Relaxed structures: Fm-3m Pd(100) on Fm-3m LiF(100)

1 cell of Pd(100) on 1 of LiF(100), with [01-1] along [011]; the film is strained by +1.8% and +1.8% in the plane and −2.8% along its normal. The learned potential PET-MAD placed the film on the substrate, for up to three pairs of terminations. DFT then relaxed up to 6 Å on each side of the interface, with the rest of the substrate held and the rest of the film rigid, and the same atoms of each slab alone.

The interface (F9Li9Pd6), relaxed in r2SCAN+rVV10:
24
Lattice="2.8046 0 0 0 2.8046 0 0 0 40.96" pbc="T T F"
F 1.407 1.402 6.575
Li 0.002 2.803 6.657
Li 1.407 1.404 8.591
F 0.003 2.804 8.602
Li 0 0 10.591
F 1.402 1.402 10.591
F 0 0 12.574
Li 1.402 1.402 12.574
Li 0 0 14.557
F 1.402 1.402 14.557
F 0 0 16.54
Li 1.402 1.402 16.54
F 1.402 1.402 18.526
Li 2.803 2.804 18.525
Li 1.4 1.401 20.515
F 2.804 2.804 20.517
F 1.401 1.401 22.506
Li 2.803 2.804 22.519
Pd 1.398 1.372 25.081
Pd 2.799 2.775 26.976
Pd 1.396 1.372 28.846
Pd 2.798 2.773 30.72
Pd 1.396 1.371 32.594
Pd 2.8 2.774 34.458

The strained slab of Fm-3m Pd(100) alone (Pd6), relaxed in r2SCAN+rVV10:
6
Lattice="2.8046 0 0 0 2.8046 0 0 0 22.4" pbc="T T F"
Pd 1.391 1.363 6.525
Pd 2.792 2.764 8.389
Pd 1.389 1.36 10.263
Pd 2.791 2.762 12.138
Pd 1.389 1.36 14.011
Pd 2.793 2.763 15.875
